Relaxed structures from a DFT study of the gas-phase addition CrO2Cl2 + CH3OH → CrO(CH3O)(OH)Cl2

They can include metastable forms and fragments. Learned potentials proposed many of the starting structures.

A free molecule (1 C, 2 Cl, 1 Cr, 4 H and 3 O atoms, singlet), relaxed in ωB97X-D3(BJ):
11
pbc="F F F"
Cr -0.695 0.22 0.799
C 1.581 -0.405 -0.651
H 0.939 -0.752 -1.479
H 1.87 0.647 -0.825
H 2.472 -1.04 -0.549
O 0.848 -0.471 0.552
Cl 0.191 2.216 0.776
Cl -2.608 1.336 0.305
O -1.329 -0.913 -0.421
H -2.218 -0.665 -0.716
O -1.052 -0.174 2.21
